Relaxed structures: Fm-3m NaBr(100) on Pn-3m Cu2O(110)

3 cells of NaBr(100) on 2 of Cu2O(110), with [011] along [001]; the film is strained by +1.8% and −4.0% in the plane and +0.6% along its normal. The learned potential PET-MAD placed the film on the substrate, for up to three pairs of terminations. DFT then relaxed up to 6 Å on each side of the interface, with the rest of the substrate held and the rest of the film rigid, and the same atoms of each slab alone.

The interface (21 Br, 64 Cu, 21 Na and 32 O atoms), relaxed in r2SCAN+rVV10:
138
Lattice="4.2398 0 0 0 11.9919 0 0 0 56" pbc="T T F"
Cu 1.817 3.002 6.659
Cu 1.817 8.998 6.659
O 2.245 0.005 7.342
O 0.049 3.002 7.312
O 2.245 6.001 7.342
O 0.049 8.998 7.312
Cu 3.363 1.411 7.47
Cu 3.365 4.595 7.474
Cu 3.363 7.407 7.47
Cu 3.365 10.591 7.474
Cu 1.143 0.005 8.788
Cu 1.143 6.001 8.788
Cu 0.923 2.997 8.975
Cu 0.923 8.993 8.975
O 0.05 0.005 10.288
Cu 3.24 1.518 10.331
Cu 3.244 4.486 10.326
O 0.05 6.001 10.288
Cu 3.24 7.514 10.331
Cu 3.244 10.482 10.326
O 2.153 3.004 10.355
O 2.153 9 10.355
Cu 1.06 0 11.81
Cu 1.06 2.998 11.81
Cu 1.06 5.996 11.81
Cu 1.06 8.994 11.81
O 2.12 0 13.309
Cu 3.18 1.499 13.309
O 0 2.998 13.309
Cu 3.18 4.497 13.309
O 2.12 5.996 13.309
Cu 3.18 7.495 13.309
O 0 8.994 13.309
Cu 3.18 10.493 13.309
Cu 1.06 0 14.808
Cu 1.06 2.998 14.808
Cu 1.06 5.996 14.808
Cu 1.06 8.994 14.808
O 0 0 16.307
Cu 3.18 1.499 16.307
O 2.12 2.998 16.307
Cu 3.18 4.497 16.307
O 0 5.996 16.307
Cu 3.18 7.495 16.307
O 2.12 8.994 16.307
Cu 3.18 10.493 16.307
Cu 1.06 0 17.806
Cu 1.06 2.998 17.806
Cu 1.06 5.996 17.806
Cu 1.06 8.994 17.806
O 2.12 0 19.305
Cu 3.18 1.499 19.305
O 0 2.998 19.305
Cu 3.18 4.497 19.305
O 2.12 5.996 19.305
Cu 3.18 7.495 19.305
O 0 8.994 19.305
Cu 3.18 10.493 19.305
Cu 1.06 0 20.804
Cu 1.06 2.998 20.804
Cu 1.06 5.996 20.804
Cu 1.06 8.994 20.804
O 0 0 22.303
Cu 3.18 1.499 22.303
O 2.12 2.998 22.303
Cu 3.18 4.497 22.303
O 0 5.996 22.303
Cu 3.18 7.495 22.303
O 2.12 8.994 22.303
Cu 3.18 10.493 22.303
Cu 1.06 0 23.802
Cu 1.06 2.998 23.802
Cu 1.06 5.996 23.802
Cu 1.06 8.994 23.802
O 2.131 0.012 25.283
Cu 3.207 1.503 25.279
O 0.036 3 25.321
Cu 3.207 4.497 25.28
O 2.129 5.987 25.284
Cu 3.183 7.493 25.264
O 4.238 8.995 25.29
Cu 3.185 10.497 25.264
Cu 0.964 6.046 26.713
Cu 0.964 11.945 26.71
Cu 1.01 8.995 26.831
Cu 1.054 3.001 26.862
Cu 3.084 1.504 28.039
Cu 3.087 4.497 28.04
O 4.11 6.044 28.207
Cu 3.021 7.537 28.182
Cu 3.018 10.455 28.18
O 4.107 11.948 28.202
O 2.068 3.001 28.391
O 1.963 8.995 28.369
Cu 1.381 0.145 29.302
Cu 1.388 5.859 29.304
Na 0.483 3.002 30.168
Br 2.231 0.928 31.326
Br 2.234 5.069 31.328
Na 4.23 7.133 31.604
Na 4.23 10.855 31.601
Br 2.11 8.994 31.676
Br 4.233 2.999 34.376
Na 2.111 1.048 34.466
Na 2.111 4.95 34.467
Br 4.238 6.96 34.495
Na 2.118 8.995 34.537
Br 4.237 11.03 34.494
Br 2.117 1 37.436
Na 4.236 2.999 37.436
Br 2.117 4.997 37.436
Na 4.236 6.996 37.436
Br 2.117 8.995 37.436
Na 4.236 10.993 37.436
Na 2.117 1 40.398
Br 4.236 2.999 40.398
Na 2.117 4.997 40.398
Br 4.236 6.996 40.398
Na 2.117 8.995 40.398
Br 4.236 10.993 40.398
Br 2.117 1 43.361
Na 4.236 2.999 43.361
Br 2.117 4.997 43.361
Na 4.236 6.996 43.361
Br 2.117 8.995 43.361
Na 4.236 10.993 43.361
Na 2.125 1.002 46.343
Br 4.238 2.995 46.303
Na 2.125 4.999 46.343
Br 4.238 6.993 46.303
Na 2.125 8.996 46.343
Br 4.238 10.99 46.303
Na 0 2.996 49.212
Na 0 6.993 49.212
Na 0 10.991 49.212
Br 2.119 0.995 49.349
Br 2.119 4.992 49.349
Br 2.119 8.99 49.349

The strained slab of Fm-3m NaBr(100) alone (21 Br and 21 Na atoms), relaxed in r2SCAN+rVV10:
42
Lattice="4.2398 0 0 0 11.9919 0 0 0 32" pbc="T T F"
Br 2.128 0.993 7.059
Br 2.127 4.987 7.06
Br 2.129 8.986 7.052
Na 0.007 2.992 7.194
Na 0.009 6.989 7.196
Na 0.009 10.985 7.197
Na 2.124 0.992 10.046
Na 2.124 4.99 10.047
Br 0.003 2.99 10.091
Br 0.004 6.988 10.094
Na 2.125 8.987 10.05
Br 0.005 10.984 10.094
Br 2.125 0.997 13.035
Na 0.005 2.995 13.035
Br 2.125 4.994 13.035
Na 0.005 6.993 13.035
Br 2.125 8.992 13.035
Na 0.005 10.99 13.035
Na 2.125 0.997 15.998
Br 0.005 2.995 15.998
Na 2.125 4.994 15.998
Br 0.005 6.993 15.998
Na 2.125 8.992 15.998
Br 0.005 10.99 15.998
Br 2.125 0.997 18.96
Na 0.005 2.995 18.96
Br 2.125 4.994 18.96
Na 0.005 6.993 18.96
Br 2.125 8.992 18.96
Na 0.005 10.99 18.96
Na 2.134 0.999 21.942
Br 0.007 2.992 21.903
Na 2.134 4.996 21.942
Br 0.007 6.99 21.903
Na 2.134 8.993 21.942
Br 0.007 10.987 21.903
Na 0.008 2.993 24.812
Na 0.008 6.99 24.812
Na 0.008 10.987 24.812
Br 2.127 0.992 24.948
Br 2.127 4.989 24.948
Br 2.127 8.987 24.948
